Relaxed structures from a DFT study of the etch step HF(g) → F (on 2 Mo) + H (on 1 O) (HF splitting its H-F bond, starting over Mo and O) on Mo(110), with half a layer of O in threefold hollows (2×1)

They can include metastable forms and reference structures, such as a clean host or a free molecule. Learned potentials proposed many of the starting structures, and made any amorphous part.

A slab (FHMo64O8), relaxed in r2SCAN+rVV10 with the first 32 atoms held:
74
Lattice="10.8912 0 0 -3.6304 10.2683 0 0 0 22.5" pbc="T T F"
Mo 0.908 1.284 6
Mo 3.63 1.284 6
Mo 6.353 1.284 6
Mo 9.076 1.284 6
Mo 0 3.851 6
Mo 2.723 3.851 6
Mo 5.446 3.851 6
Mo 8.168 3.851 6
Mo -0.908 6.418 6
Mo 1.815 6.418 6
Mo 4.538 6.418 6
Mo 7.261 6.418 6
Mo -1.815 8.985 6
Mo 0.908 8.985 6
Mo 3.63 8.985 6
Mo 6.353 8.985 6
Mo 0 0 8.223
Mo 2.723 0 8.223
Mo 5.446 0 8.223
Mo 8.168 0 8.223
Mo -0.908 2.567 8.223
Mo 1.815 2.567 8.223
Mo 4.538 2.567 8.223
Mo 7.261 2.567 8.223
Mo -1.815 5.134 8.223
Mo 0.908 5.134 8.223
Mo 3.63 5.134 8.223
Mo 6.353 5.134 8.223
Mo -2.723 7.701 8.223
Mo 0 7.701 8.223
Mo 2.723 7.701 8.223
Mo 5.446 7.701 8.223
Mo 3.611 1.295 10.428
Mo 9.054 1.3 10.432
Mo 2.709 3.87 10.441
Mo 8.148 3.864 10.428
Mo 1.804 6.428 10.434
Mo 7.242 6.434 10.427
Mo 0.889 8.999 10.428
Mo 6.337 9.007 10.423
Mo 0.905 1.293 10.484
Mo 6.345 1.292 10.486
Mo -0.005 3.857 10.483
Mo 5.434 3.866 10.492
Mo -0.912 6.424 10.481
Mo 4.534 6.426 10.491
Mo -1.821 8.992 10.483
Mo 3.626 8.994 10.482
Mo 5.335 0.079 12.633
Mo 10.778 0.077 12.628
Mo 4.428 2.63 12.628
Mo 9.864 2.641 12.63
Mo 8.952 5.214 12.629
Mo 2.617 7.778 12.617
Mo 8.066 7.786 12.624
Mo 1.825 2.526 12.691
Mo 7.272 2.539 12.7
Mo 0.907 5.098 12.685
Mo 6.377 5.104 12.694
Mo 3.486 5.178 12.681
Mo 0.021 7.669 12.695
Mo 5.469 7.684 12.685
Mo -0.888 10.235 12.697
Mo 4.552 10.238 12.7
O 1.299 0.906 13.808
O 6.747 0.913 13.813
O 0.393 3.476 13.803
O 5.83 3.482 13.815
O -0.512 6.044 13.804
O -1.417 8.612 13.809
O 4.028 8.609 13.808
O 5.036 6.091 13.867
F 3.278 5.039 15.049
H 4.114 5.549 14.952

A slab (FHMo64O8), relaxed in r2SCAN+rVV10 with the first 32 atoms held:
74
Lattice="10.8912 0 0 -3.6304 10.2683 0 0 0 22.5" pbc="T T F"
Mo 0.908 1.284 6
Mo 3.63 1.284 6
Mo 6.353 1.284 6
Mo 9.076 1.284 6
Mo 0 3.851 6
Mo 2.723 3.851 6
Mo 5.446 3.851 6
Mo 8.168 3.851 6
Mo -0.908 6.418 6
Mo 1.815 6.418 6
Mo 4.538 6.418 6
Mo 7.261 6.418 6
Mo -1.815 8.985 6
Mo 0.908 8.985 6
Mo 3.63 8.985 6
Mo 6.353 8.985 6
Mo 0 0 8.223
Mo 2.723 0 8.223
Mo 5.446 0 8.223
Mo 8.168 0 8.223
Mo -0.908 2.567 8.223
Mo 1.815 2.567 8.223
Mo 4.538 2.567 8.223
Mo 7.261 2.567 8.223
Mo -1.815 5.134 8.223
Mo 0.908 5.134 8.223
Mo 3.63 5.134 8.223
Mo 6.353 5.134 8.223
Mo -2.723 7.701 8.223
Mo 0 7.701 8.223
Mo 2.723 7.701 8.223
Mo 5.446 7.701 8.223
Mo 3.614 1.296 10.431
Mo 9.058 1.304 10.424
Mo 2.704 3.858 10.426
Mo 8.145 3.869 10.432
Mo 1.798 6.439 10.436
Mo 7.239 6.432 10.43
Mo 0.896 8.994 10.437
Mo 6.337 9.002 10.425
Mo 0.903 1.29 10.483
Mo 6.348 1.293 10.482
Mo -0.003 3.859 10.482
Mo 5.437 3.86 10.49
Mo -0.914 6.426 10.483
Mo 4.53 6.429 10.487
Mo -1.819 8.991 10.483
Mo 3.623 8.991 10.489
Mo 5.341 0.07 12.63
Mo 10.787 0.084 12.622
Mo 4.431 2.641 12.639
Mo 9.87 2.645 12.626
Mo 3.513 5.187 12.6
Mo 8.953 5.218 12.632
Mo 8.054 7.781 12.631
Mo 1.833 2.53 12.695
Mo 7.274 2.546 12.698
Mo 0.917 5.095 12.682
Mo 6.366 5.111 12.712
Mo 0.013 7.665 12.697
Mo 5.464 7.68 12.683
Mo 2.598 7.76 12.69
Mo -0.882 10.234 12.7
Mo 4.563 10.254 12.682
O 1.306 0.91 13.809
O 6.753 0.92 13.802
O 0.395 3.474 13.802
O 5.833 3.483 13.82
O -0.509 6.039 13.805
O -1.421 8.61 13.809
O 4.078 8.665 13.805
O 4.926 6.061 13.853
H 3.746 6.51 14.941
F 2.813 6.692 15.078

A slab (FHMo64O8), relaxed in r2SCAN+rVV10 with the first 32 atoms held:
74
Lattice="10.8912 0 0 -3.6304 10.2683 0 0 0 22.5" pbc="T T F"
Mo 0.908 1.284 6
Mo 3.63 1.284 6
Mo 6.353 1.284 6
Mo 9.076 1.284 6
Mo 0 3.851 6
Mo 2.723 3.851 6
Mo 5.446 3.851 6
Mo 8.168 3.851 6
Mo -0.908 6.418 6
Mo 1.815 6.418 6
Mo 4.538 6.418 6
Mo 7.261 6.418 6
Mo -1.815 8.985 6
Mo 0.908 8.985 6
Mo 3.63 8.985 6
Mo 6.353 8.985 6
Mo 0 0 8.223
Mo 2.723 0 8.223
Mo 5.446 0 8.223
Mo 8.168 0 8.223
Mo -0.908 2.567 8.223
Mo 1.815 2.567 8.223
Mo 4.538 2.567 8.223
Mo 7.261 2.567 8.223
Mo -1.815 5.134 8.223
Mo 0.908 5.134 8.223
Mo 3.63 5.134 8.223
Mo 6.353 5.134 8.223
Mo -2.723 7.701 8.223
Mo 0 7.701 8.223
Mo 2.723 7.701 8.223
Mo 5.446 7.701 8.223
Mo 3.613 1.298 10.428
Mo 9.056 1.298 10.431
Mo 2.701 3.866 10.432
Mo 8.149 3.865 10.429
Mo 1.797 6.43 10.436
Mo 7.243 6.432 10.431
Mo 0.888 9 10.427
Mo 6.334 9 10.431
Mo 0.903 1.291 10.484
Mo 6.347 1.292 10.484
Mo -0.005 3.857 10.487
Mo 5.437 3.861 10.486
Mo -0.908 6.423 10.485
Mo 4.532 6.426 10.488
Mo -1.821 8.992 10.483
Mo 3.624 8.993 10.483
Mo 5.338 0.08 12.631
Mo 10.782 0.081 12.631
Mo 4.427 2.649 12.629
Mo 9.866 2.649 12.631
Mo 3.536 5.208 12.634
Mo 8.967 5.211 12.628
Mo 2.616 7.795 12.623
Mo 8.06 7.784 12.629
Mo 1.826 2.534 12.685
Mo 7.281 2.538 12.699
Mo 0.943 5.131 12.717
Mo 6.378 5.104 12.7
Mo 0.017 7.675 12.698
Mo 5.468 7.672 12.699
Mo -0.887 10.24 12.696
Mo 4.559 10.242 12.699
O 1.31 0.915 13.808
O 6.747 0.915 13.812
O 0.398 3.458 13.848
O 5.843 3.481 13.81
O -0.523 6.054 13.809
O 4.939 6.053 13.812
O -1.417 8.62 13.809
O 4.03 8.617 13.808
H 1.194 4.307 15.111
F 1.806 5.031 15.199
